Relaxed structures: Pm-3m SrTiO3(100) on Pnma Sb2Se3(100)

3 cells of SrTiO3(100) on 1 of Sb2Se3(100), with [010] along [010]; the film is strained by +2.3% and −0.6% in the plane and −0.3% along its normal. The learned potential PET-MAD placed the film on the substrate, for up to three pairs of terminations. DFT then relaxed up to 6 Å on each side of the interface, with the rest of the substrate held and the rest of the film rigid, and the same atoms of each slab alone.

The interface (45 O, 16 Sb, 24 Se, 15 Sr and 15 Ti atoms), relaxed in r2SCAN+rVV10:
115
Lattice="3.9915 0 0 0 11.6356 0 0 0 57.6" pbc="T T F"
Se 0.994 2.22 7.299
Se 2.988 5.281 8.116
Sb 2.986 0.526 8.171
Se 0.998 10.084 9.295
Sb 0.992 4.043 9.361
Sb 2.988 7.879 10.277
Se 2.992 1.492 10.549
Se 0.994 6.416 11.38
Sb 0.993 11.212 11.624
Se 2.994 9.385 12.449
Se 0.998 3.567 13.403
Sb 2.994 5.378 14.182
Se 2.994 0.633 14.394
Se 0.998 7.304 15.284
Sb 0.998 1.996 15.564
Sb 2.994 9.64 16.284
Se 2.994 4.331 16.564
Se 0.998 11.002 17.454
Sb 0.998 6.258 17.666
Se 2.994 8.068 18.445
Se 0.998 2.251 19.399
Sb 2.994 0.44 20.179
Se 2.994 5.184 20.391
Se 0.998 10.149 21.28
Sb 0.998 3.822 21.561
Sb 2.994 7.814 22.28
Se 2.994 1.487 22.561
Se 0.998 6.451 23.45
Sb 0.998 11.196 23.662
Se 2.994 9.385 24.442
Se 1.01 3.594 25.38
Sb 3.005 5.425 26.16
Se 3.006 0.66 26.376
Se 1.008 7.301 27.286
Sb 1.007 2.026 27.519
Sb 3.01 9.777 28.378
Se 3.005 4.338 28.537
Sb 0.977 6.237 29.638
Se 1.016 11.08 29.595
Se 3.004 8.039 30.393
O 3.101 2.365 32.806
O 3.11 6.148 32.767
O 3.097 10.213 32.838
Sr 1.029 0.423 32.975
Sr 1.037 4.291 33.011
Sr 1.03 8.243 33.035
O 1.098 2.371 34.741
Ti 3.024 2.367 34.692
Ti 3.022 6.243 34.686
O 1.101 6.253 34.714
O 3.083 8.184 34.69
Ti 3.023 10.152 34.706
O 3.091 0.441 34.793
O 3.091 4.308 34.766
O 1.094 10.133 34.759
Sr 1.059 0.441 36.734
O 3.086 2.38 36.703
Sr 1.059 4.301 36.73
O 3.088 6.263 36.678
Sr 1.06 8.193 36.735
O 3.086 10.104 36.701
O 3.074 0.432 38.621
O 1.078 2.371 38.621
Ti 3.074 2.371 38.621
O 3.074 4.311 38.621
O 1.078 6.25 38.621
Ti 3.074 6.25 38.621
O 3.074 8.189 38.621
O 1.078 10.128 38.621
Ti 3.074 10.128 38.621
Sr 1.078 0.432 40.566
O 3.074 2.371 40.566
Sr 1.078 4.311 40.566
O 3.074 6.25 40.566
Sr 1.078 8.189 40.566
O 3.074 10.128 40.566
O 3.074 0.432 42.512
O 1.078 2.371 42.512
Ti 3.074 2.371 42.512
O 3.074 4.311 42.512
O 1.078 6.25 42.512
Ti 3.074 6.25 42.512
O 3.074 8.189 42.512
O 1.078 10.128 42.512
Ti 3.074 10.128 42.512
Sr 1.078 0.432 44.458
O 3.074 2.371 44.458
Sr 1.078 4.311 44.458
O 3.074 6.25 44.458
Sr 1.078 8.189 44.458
O 3.074 10.128 44.458
O 3.135 0.431 46.391
O 1.136 2.37 46.39
Ti 2.985 2.374 46.374
O 3.135 4.309 46.391
O 1.136 6.249 46.39
Ti 2.985 6.253 46.374
O 3.135 8.188 46.391
O 1.136 10.127 46.39
Ti 2.985 10.132 46.374
O 3.119 2.372 48.334
O 3.119 6.25 48.334
O 3.119 10.129 48.334
Sr 1.009 0.428 48.438
Sr 1.009 4.307 48.438
Sr 1.009 8.186 48.438
O 1.168 2.377 50.209
Ti 2.969 2.36 50.168
Ti 2.969 6.238 50.168
O 1.168 6.255 50.209
O 1.168 10.134 50.209
Ti 2.969 10.117 50.168
O 3.142 0.439 50.303
O 3.142 4.318 50.303
O 3.142 8.196 50.303

The strained slab of Pm-3m SrTiO3(100) alone (45 O, 15 Sr and 15 Ti atoms), relaxed in r2SCAN+rVV10:
75
Lattice="3.9915 0 0 0 11.6356 0 0 0 30.72" pbc="T T F"
O 3.109 2.363 6.605
O 3.109 6.24 6.605
O 3.11 10.12 6.605
Sr 1.034 0.423 6.827
Sr 1.035 4.302 6.826
Sr 1.034 8.181 6.827
O 3.092 0.423 8.55
O 1.101 2.363 8.543
Ti 3.028 2.363 8.5
O 1.102 6.241 8.542
Ti 3.027 6.241 8.5
O 3.092 8.181 8.549
O 1.101 10.12 8.542
Ti 3.029 10.12 8.5
O 3.092 4.302 8.55
Sr 1.064 0.424 10.546
O 3.093 2.363 10.496
Sr 1.064 4.302 10.546
O 3.093 6.242 10.496
Sr 1.064 8.181 10.546
O 3.093 10.12 10.495
O 3.08 0.424 12.428
O 1.084 2.363 12.428
Ti 3.08 2.363 12.428
O 3.08 4.302 12.428
O 1.084 6.242 12.428
Ti 3.08 6.242 12.428
O 3.08 8.181 12.428
O 1.084 10.12 12.428
Ti 3.08 10.12 12.428
Sr 1.084 0.424 14.373
O 3.08 2.363 14.373
Sr 1.084 4.302 14.373
O 3.08 6.242 14.373
Sr 1.084 8.181 14.373
O 3.08 10.12 14.373
O 3.08 0.424 16.319
O 1.084 2.363 16.319
Ti 3.08 2.363 16.319
O 3.08 4.302 16.319
O 1.084 6.242 16.319
Ti 3.08 6.242 16.319
O 3.08 8.181 16.319
O 1.084 10.12 16.319
Ti 3.08 10.12 16.319
Sr 1.084 0.424 18.265
O 3.08 2.363 18.265
Sr 1.084 4.302 18.265
O 3.08 6.242 18.265
Sr 1.084 8.181 18.265
O 3.08 10.12 18.265
O 3.141 0.422 20.197
O 1.142 2.362 20.197
Ti 2.992 2.366 20.181
O 3.141 4.301 20.197
O 1.142 6.24 20.197
Ti 2.992 6.245 20.181
O 3.141 8.18 20.197
O 1.142 10.119 20.197
Ti 2.992 10.123 20.181
O 3.125 2.364 22.141
O 3.125 6.242 22.141
O 3.125 10.121 22.141
Sr 1.016 0.42 22.245
Sr 1.016 4.299 22.245
Sr 1.016 8.177 22.245
O 1.174 2.369 24.015
Ti 2.975 2.352 23.975
O 1.174 6.247 24.015
Ti 2.975 6.23 23.975
O 1.174 10.126 24.015
Ti 2.975 10.109 23.975
O 3.148 0.431 24.11
O 3.148 4.31 24.11
O 3.148 8.188 24.11

The interface (45 O, 16 Sb, 24 Se, 15 Sr and 15 Ti atoms), relaxed in r2SCAN+rVV10:
115
Lattice="3.9915 0 0 0 11.6356 0 0 0 56" pbc="T T F"
Se 0.994 2.22 6.543
Sb 2.986 0.526 7.415
Se 2.988 5.281 7.36
Se 0.998 10.084 8.539
Sb 0.992 4.043 8.605
Sb 2.988 7.879 9.522
Se 2.992 1.492 9.793
Se 0.994 6.416 10.624
Sb 0.993 11.212 10.868
Se 2.994 9.385 11.693
Se 0.998 3.567 12.647
Sb 2.994 5.378 13.426
Se 2.994 0.633 13.638
Se 0.998 7.304 14.528
Sb 0.998 1.996 14.808
Sb 2.994 9.64 15.528
Se 2.994 4.331 15.808
Se 0.998 11.002 16.698
Sb 0.998 6.258 16.91
Se 2.994 8.068 17.689
Se 0.998 2.251 18.644
Sb 2.994 0.44 19.423
Se 2.994 5.184 19.635
Se 0.998 10.149 20.524
Sb 0.998 3.822 20.805
Sb 2.994 7.814 21.524
Se 2.994 1.487 21.805
Se 0.998 6.451 22.694
Sb 0.998 11.196 22.906
Se 2.994 9.385 23.686
Se 1.032 3.557 24.582
Sb 3.033 5.439 25.426
Se 3.028 0.714 25.607
Se 1.032 7.181 26.525
Sb 1.033 2.213 26.808
Sb 3.03 10.131 27.261
Se 3.031 4.221 27.745
Se 1.037 11.062 28.754
Sb 1.039 6.37 29.01
Se 3.038 8.117 29.404
O 2.993 2.216 31.925
O 2.991 6.068 31.91
O 1.01 4.154 32.027
O 1.008 0.288 32.082
Ti 2.816 0.321 32.114
Ti 2.825 4.17 32.085
O 1.017 8.03 32.083
Ti 2.813 8.085 32.074
O 2.975 9.989 32.06
Sr 0.86 2.241 33.837
Sr 0.861 6.11 33.824
Sr 0.861 9.989 33.848
O 2.967 0.345 33.94
O 2.963 4.156 33.917
O 2.992 7.987 33.944
O 0.982 0.288 35.886
Ti 2.839 0.294 35.901
O 2.983 2.231 35.895
O 0.982 4.163 35.872
Ti 2.839 4.171 35.9
O 2.984 6.093 35.891
O 0.988 8.043 35.887
Ti 2.844 8.041 35.881
O 2.98 9.988 35.853
O 2.925 0.287 37.816
Sr 0.93 2.226 37.816
O 2.925 4.165 37.816
Sr 0.93 6.105 37.816
O 2.925 8.044 37.816
Sr 0.93 9.983 37.816
O 0.93 0.287 39.761
Ti 2.925 0.287 39.761
O 2.925 2.226 39.761
O 0.93 4.165 39.761
Ti 2.925 4.165 39.761
O 2.925 6.105 39.761
O 0.93 8.044 39.761
Ti 2.925 8.044 39.761
O 2.925 9.983 39.761
O 2.925 0.287 41.707
Sr 0.93 2.226 41.707
O 2.925 4.165 41.707
Sr 0.93 6.105 41.707
O 2.925 8.044 41.707
Sr 0.93 9.983 41.707
O 0.93 0.287 43.653
Ti 2.925 0.287 43.653
O 2.925 2.226 43.653
O 0.93 4.165 43.653
Ti 2.925 4.165 43.653
O 2.925 6.105 43.653
O 0.93 8.044 43.653
Ti 2.925 8.044 43.653
O 2.925 9.983 43.653
Sr 0.936 2.226 45.534
Sr 0.936 6.105 45.534
Sr 0.936 9.983 45.534
O 2.921 0.286 45.578
O 2.921 4.164 45.578
O 2.921 8.043 45.578
O 0.925 0.287 47.539
O 2.924 2.225 47.532
O 0.925 4.166 47.539
O 2.924 6.104 47.532
O 0.925 8.044 47.539
O 2.924 9.982 47.532
Ti 2.943 0.291 47.583
Ti 2.943 4.17 47.583
Ti 2.943 8.048 47.583
Sr 0.946 2.231 49.249
Sr 0.946 6.11 49.249
Sr 0.946 9.988 49.249
O 2.917 0.284 49.472
O 2.917 4.162 49.472
O 2.917 8.041 49.472

The strained slab of Pm-3m SrTiO3(100) alone (45 O, 15 Sr and 15 Ti atoms), relaxed in r2SCAN+rVV10:
75
Lattice="3.9915 0 0 0 11.6356 0 0 0 30.72" pbc="T T F"
O 3.001 2.206 6.614
O 3.001 6.085 6.614
O 3.001 9.963 6.614
O 1.026 0.27 6.705
Ti 2.831 0.283 6.738
O 1.026 4.148 6.705
Ti 2.831 4.162 6.738
O 1.026 8.027 6.705
Ti 2.831 8.04 6.738
Sr 0.872 2.217 8.462
Sr 0.872 6.095 8.462
Sr 0.872 9.974 8.462
O 2.978 0.271 8.572
O 2.978 4.15 8.572
O 2.978 8.028 8.572
O 0.99 0.274 10.522
Ti 2.846 0.279 10.532
O 2.99 2.212 10.52
O 0.99 4.152 10.522
Ti 2.846 4.158 10.532
O 2.99 6.09 10.52
O 0.99 8.031 10.522
Ti 2.846 8.036 10.532
O 2.99 9.969 10.52
O 2.932 0.274 12.454
Sr 0.936 2.213 12.454
O 2.932 4.152 12.454
Sr 0.936 6.092 12.454
O 2.932 8.031 12.454
Sr 0.936 9.97 12.454
O 0.936 0.274 14.4
Ti 2.932 0.274 14.4
O 2.932 2.213 14.4
O 0.936 4.152 14.4
Ti 2.932 4.152 14.4
O 2.932 6.092 14.4
O 0.936 8.031 14.4
Ti 2.932 8.031 14.4
O 2.932 9.97 14.4
O 2.932 0.274 16.346
Sr 0.936 2.213 16.346
O 2.932 4.152 16.346
Sr 0.936 6.092 16.346
O 2.932 8.031 16.346
Sr 0.936 9.97 16.346
O 0.936 0.274 18.291
Ti 2.932 0.274 18.291
O 2.932 2.213 18.291
O 0.936 4.152 18.291
Ti 2.932 4.152 18.291
O 2.932 6.092 18.291
O 0.936 8.031 18.291
Ti 2.932 8.031 18.291
O 2.932 9.97 18.291
O 2.928 0.273 20.217
Sr 0.942 2.213 20.172
O 2.928 4.152 20.217
Sr 0.942 6.092 20.172
O 2.928 8.03 20.217
Sr 0.942 9.971 20.172
O 0.931 0.275 22.178
Ti 2.949 0.279 22.222
O 2.93 2.212 22.171
O 0.931 4.153 22.178
Ti 2.949 4.157 22.222
O 2.93 6.091 22.171
O 0.931 8.032 22.178
Ti 2.949 8.036 22.222
O 2.93 9.969 22.171
Sr 0.953 2.218 23.888
Sr 0.953 6.097 23.888
Sr 0.953 9.975 23.888
O 2.923 0.271 24.11
O 2.923 4.149 24.11
O 2.923 8.028 24.11
